Relaxed structures from a DFT study of Bi on Nb's site in Nb (Im-3m)

They can include metastable forms and reference structures, such as a clean host or a free molecule. Learned potentials proposed many of the starting structures, and made any amorphous part.

A periodic cell (BiNb215), relaxed in r2SCAN:
216
Lattice="-9.9131 9.9131 9.9131 9.9131 -9.9131 9.9131 9.9131 9.9131 -9.9131" pbc="T T T"
Nb 8.195 8.195 -8.195
Nb 6.58 6.58 -6.58
Nb 9.913 6.597 -6.597
Nb 6.597 9.913 -6.597
Nb 4.957 4.957 -4.957
Nb 8.265 4.954 -4.954
Nb 11.561 4.954 -4.954
Nb 4.954 8.265 -4.954
Nb 8.266 8.266 -4.954
Nb 4.954 11.561 -4.954
Nb 3.333 3.333 -3.333
Nb 6.615 3.299 -3.299
Nb 9.913 3.303 -3.303
Nb 13.211 3.299 -3.299
Nb 3.299 6.615 -3.299
Nb 6.614 6.614 -3.298
Nb 9.913 6.607 -3.299
Nb 3.303 9.913 -3.303
Nb 6.607 9.913 -3.299
Nb 3.299 13.211 -3.299
Nb 1.718 1.718 -1.718
Nb 8.26 1.653 -1.653
Nb 11.566 1.653 -1.653
Nb 1.653 8.26 -1.653
Nb 8.26 8.26 -1.653
Nb 1.653 11.566 -1.653
Nb 4.959 1.647 -1.647
Nb 14.867 1.647 -1.647
Nb 1.647 4.959 -1.647
Nb 4.959 4.959 -1.648
Nb 8.263 4.957 -1.65
Nb 11.563 4.957 -1.65
Nb 4.957 8.263 -1.65
Nb 4.957 11.563 -1.65
Nb 1.647 14.867 -1.647
Bi 0 0 0
Nb 3.314 0 0
Nb 6.626 0 0
Nb 9.913 0 0
Nb 13.201 0 0
Nb 16.513 0 0
Nb 0 3.314 0
Nb 3.316 3.316 0
Nb 6.614 3.306 0
Nb 9.913 3.306 0
Nb 13.212 3.306 0
Nb 0 6.626 0
Nb 3.306 6.614 0
Nb 6.611 6.611 0
Nb 9.913 6.607 0
Nb 0 9.913 0
Nb 3.306 9.913 0
Nb 6.607 9.913 0
Nb 0 13.201 0
Nb 3.306 13.212 0
Nb 0 16.513 0
Nb 4.959 -1.647 1.647
Nb 14.867 -1.647 1.647
Nb 4.959 1.647 1.647
Nb 14.867 1.647 1.647
Nb -1.647 4.959 1.647
Nb 1.647 4.959 1.647
Nb 4.959 4.959 1.648
Nb 8.263 4.957 1.65
Nb 11.563 4.957 1.65
Nb 4.957 8.263 1.65
Nb 4.957 11.563 1.65
Nb -1.647 14.867 1.647
Nb 1.647 14.867 1.647
Nb 1.718 -1.718 1.718
Nb 8.26 -1.653 1.653
Nb 11.566 -1.653 1.653
Nb -1.718 1.718 1.718
Nb 1.718 1.718 1.718
Nb 8.26 1.653 1.653
Nb 11.566 1.653 1.653
Nb -1.653 8.26 1.653
Nb 1.653 8.26 1.653
Nb 8.26 8.26 1.653
Nb -1.653 11.566 1.653
Nb 1.653 11.566 1.653
Nb 3.333 -3.333 3.333
Nb 6.615 -3.299 3.299
Nb 9.913 -3.303 3.303
Nb 13.211 -3.299 3.299
Nb 0 0 3.314
Nb 3.316 0 3.316
Nb 6.614 0 3.306
Nb 9.913 0 3.306
Nb 13.212 0 3.306
Nb -3.333 3.333 3.333
Nb 0 3.316 3.316
Nb 3.333 3.333 3.333
Nb 6.615 3.299 3.299
Nb 9.913 3.303 3.303
Nb 13.211 3.299 3.299
Nb -3.299 6.615 3.299
Nb 0 6.614 3.306
Nb 3.299 6.615 3.299
Nb 6.614 6.614 3.298
Nb 9.913 6.607 3.299
Nb -3.303 9.913 3.303
Nb 0 9.913 3.306
Nb 3.303 9.913 3.303
Nb 6.607 9.913 3.299
Nb -3.299 13.211 3.299
Nb 0 13.212 3.306
Nb 3.299 13.211 3.299
Nb 4.957 -4.957 4.957
Nb 8.265 -4.954 4.954
Nb 11.561 -4.954 4.954
Nb 1.647 -1.647 4.959
Nb 4.959 -1.648 4.959
Nb 8.263 -1.65 4.957
Nb 11.563 -1.65 4.957
Nb -1.647 1.647 4.959
Nb 1.647 1.647 4.959
Nb 4.959 1.648 4.959
Nb 8.263 1.65 4.957
Nb 11.563 1.65 4.957
Nb -4.957 4.957 4.957
Nb -1.648 4.959 4.959
Nb 1.648 4.959 4.959
Nb 4.957 4.957 4.957
Nb 8.265 4.954 4.954
Nb 11.561 4.954 4.954
Nb -4.954 8.265 4.954
Nb -1.65 8.263 4.957
Nb 1.65 8.263 4.957
Nb 4.954 8.265 4.954
Nb 8.266 8.266 4.954
Nb -4.954 11.561 4.954
Nb -1.65 11.563 4.957
Nb 1.65 11.563 4.957
Nb 4.954 11.561 4.954
Nb 6.58 -6.58 6.58
Nb 9.913 -6.597 6.597
Nb 3.299 -3.299 6.615
Nb 6.614 -3.298 6.614
Nb 9.913 -3.299 6.607
Nb 0 0 6.626
Nb 3.306 0 6.614
Nb 6.611 0 6.611
Nb 9.913 0 6.607
Nb -3.299 3.299 6.615
Nb 0 3.306 6.614
Nb 3.299 3.299 6.615
Nb 6.614 3.298 6.614
Nb 9.913 3.299 6.607
Nb -6.58 6.58 6.58
Nb -3.298 6.614 6.614
Nb 0 6.611 6.611
Nb 3.298 6.614 6.614
Nb 6.58 6.58 6.58
Nb 9.913 6.597 6.597
Nb -6.597 9.913 6.597
Nb -3.299 9.913 6.607
Nb 0 9.913 6.607
Nb 3.299 9.913 6.607
Nb 6.597 9.913 6.597
Nb 8.195 -8.195 8.195
Nb -8.195 8.195 8.195
Nb 8.195 8.195 8.195
Nb 4.954 -4.954 8.265
Nb 8.266 -4.954 8.266
Nb 1.653 -1.653 8.26
Nb 8.26 -1.653 8.26
Nb 4.957 -1.65 8.263
Nb 4.957 1.65 8.263
Nb -1.653 1.653 8.26
Nb 1.653 1.653 8.26
Nb 8.26 1.653 8.26
Nb -4.954 4.954 8.265
Nb -1.65 4.957 8.263
Nb 1.65 4.957 8.263
Nb 4.954 4.954 8.265
Nb 8.266 4.954 8.266
Nb -4.954 8.266 8.266
Nb -1.653 8.26 8.26
Nb 1.653 8.26 8.26
Nb 4.954 8.266 8.266
Nb 6.597 -6.597 9.913
Nb 3.303 -3.303 9.913
Nb 6.607 -3.299 9.913
Nb 0 0 9.913
Nb 3.306 0 9.913
Nb 6.607 0 9.913
Nb -3.303 3.303 9.913
Nb 0 3.306 9.913
Nb 3.303 3.303 9.913
Nb 6.607 3.299 9.913
Nb -6.597 6.597 9.913
Nb -3.299 6.607 9.913
Nb 0 6.607 9.913
Nb 3.299 6.607 9.913
Nb 6.597 6.597 9.913
Nb 4.954 -4.954 11.561
Nb 1.653 -1.653 11.566
Nb 4.957 -1.65 11.563
Nb 4.957 1.65 11.563
Nb -1.653 1.653 11.566
Nb 1.653 1.653 11.566
Nb -4.954 4.954 11.561
Nb -1.65 4.957 11.563
Nb 1.65 4.957 11.563
Nb 4.954 4.954 11.561
Nb 3.299 -3.299 13.211
Nb 0 0 13.201
Nb 3.306 0 13.212
Nb -3.299 3.299 13.211
Nb 0 3.306 13.212
Nb 3.299 3.299 13.211
Nb 1.647 -1.647 14.867
Nb -1.647 1.647 14.867
Nb 1.647 1.647 14.867
Nb 0 0 16.513
